Relaxed structures from a DFT study of Cl substituting for Si at the (110) twin boundary in MnP-type NiSi

They can include metastable forms and reference structures, such as a clean host or a free molecule. Learned potentials proposed many of the starting structures, and made any amorphous part.

A bicrystal and its third vector (ClNi72Si71), relaxed in r2SCAN:
144
Lattice="5.5689 6.1081 0.001 -5.5689 6.1081 0.0017 -0.0015 0.0055 25.1233" pbc="T T T"
Ni -0.31 5.526 0.003
Ni -0.312 11.634 0.009
Si -0.965 3.307 0.407
Si -0.961 9.413 0.411
Si -1.759 7.005 0.975
Si 3.804 7.005 0.979
Ni 0.384 1.618 1.331
Ni -2.457 4.829 1.3
Ni 3.108 4.827 1.295
Ni 0.387 7.723 1.343
Si -4.615 5.471 1.925
Si 0.953 5.468 1.927
Si 1.887 3.081 2.237
Si 1.891 9.189 2.24
Ni -0.349 3.764 2.726
Ni -0.342 9.871 2.726
Ni -3.114 6.904 2.861
Ni 2.454 6.898 2.874
Si -0.908 1.541 3.269
Si -0.908 7.65 3.276
Si -1.854 5.17 3.627
Si 3.729 5.168 3.617
Ni -2.445 2.951 4.199
Ni -5.225 5.925 4.153
Ni 0.343 5.932 4.155
Ni -2.441 9.057 4.195
Si 0.942 3.675 4.641
Si 0.937 9.78 4.651
Si -3.73 7.357 5.079
Si 1.849 7.36 5.097
Ni -0.351 1.986 5.517
Ni 2.455 5.102 5.545
Ni -0.342 8.082 5.541
Ni -3.126 5.096 5.574
Si -0.942 5.825 6.055
Si 4.658 5.819 6.075
Si -1.877 3.376 6.47
Si -1.86 9.494 6.46
Ni 0.322 4.094 6.937
Ni -2.468 7.236 6.979
Ni 3.14 7.22 6.993
Ni 0.339 10.203 6.965
Si 0.923 1.845 7.428
Si 0.926 7.92 7.463
Si 1.871 5.495 7.797
Si -3.709 5.516 7.882
Ni -0.382 6.21 8.242
Ni 5.242 6.249 8.341
Ni 2.434 3.272 8.368
Ni 2.435 9.348 8.397
Si -0.945 3.992 8.893
Si -0.939 10.163 8.899
Si -1.892 7.625 9.266
Si 3.715 7.635 9.281
Ni 0.27 8.476 9.628
Ni 0.339 2.267 9.662
Ni -2.427 5.406 9.811
Ni 3.12 5.355 9.802
Si -4.675 6.073 10.317
Cl 0.931 6.18 10.541
Si 1.928 3.533 10.598
Si 1.85 9.814 10.638
Ni -0.316 4.211 11.253
Ni -3.157 7.492 11.263
Ni 2.525 7.601 11.261
Ni -0.308 10.442 11.287
Si -0.971 2.136 11.592
Si -1.036 8.286 11.591
Si -1.819 5.792 12.146
Si 3.797 5.881 12.206
Ni 0.342 0.591 12.611
Ni -2.476 3.63 12.596
Ni 3.084 3.679 12.553
Ni 0.248 6.719 12.708
Si 0.959 2.835 12.997
Si 0.962 8.933 12.983
Si -3.786 5.226 13.564
Si 1.78 5.247 13.612
Ni -0.377 4.523 13.919
Ni -3.129 7.423 13.922
Ni 2.455 7.422 13.92
Ni -0.383 10.626 13.916
Si 4.619 6.78 14.524
Si -0.986 6.778 14.555
Si -1.878 3.055 14.827
Si -1.899 9.178 14.818
Ni 0.349 2.381 15.327
Ni 0.335 8.491 15.32
Ni -2.467 5.337 15.468
Ni 3.12 5.349 15.479
Si 0.901 4.599 15.875
Si 0.896 10.711 15.867
Si -3.729 7.074 16.237
Si 1.837 7.082 16.231
Ni 2.442 3.19 16.789
Ni -0.352 6.319 16.764
Ni 5.219 6.323 16.76
Ni 2.437 9.299 16.785
Si -0.947 2.469 17.242
Si -0.942 8.575 17.245
Si -1.861 4.893 17.688
Si 3.712 4.895 17.69
Ni 0.336 4.165 18.131
Ni 0.339 10.274 18.128
Ni -2.451 7.156 18.173
Ni 3.117 7.153 18.172
Si -4.648 6.436 18.668
Si 0.923 6.436 18.665
Si 1.857 2.766 19.055
Si 1.859 8.875 19.053
Ni -0.34 2.046 19.547
Ni -0.339 8.154 19.549
Ni -3.132 5.037 19.597
Ni 2.439 5.036 19.597
Si -0.936 4.303 20.038
Si -0.932 10.411 20.039
Si -1.846 6.735 20.475
Si 3.724 6.734 20.476
Ni -5.229 6.008 20.928
Ni 0.339 6.008 20.929
Ni -2.443 2.88 20.965
Ni -2.443 8.989 20.965
Si 0.931 2.123 21.491
Si 0.931 8.232 21.49
Si -3.696 4.598 21.853
Si 1.874 4.6 21.852
Ni -0.332 3.856 22.261
Ni -0.332 9.963 22.261
Ni -3.135 6.824 22.394
Ni 2.434 6.826 22.394
Si -0.9 6.145 22.887
Si 4.671 6.143 22.887
Si -1.835 2.422 23.195
Si -1.835 8.53 23.197
Ni 0.324 1.785 23.819
Ni -2.402 4.68 23.789
Ni 3.167 4.678 23.784
Ni 0.323 7.892 23.823
Si 1.022 3.961 24.151
Si 1.019 10.07 24.15
Si -3.752 6.373 24.716
Si 1.82 6.371 24.713
Ni -3.097 8.592 25.12
Ni 2.469 8.59 25.117
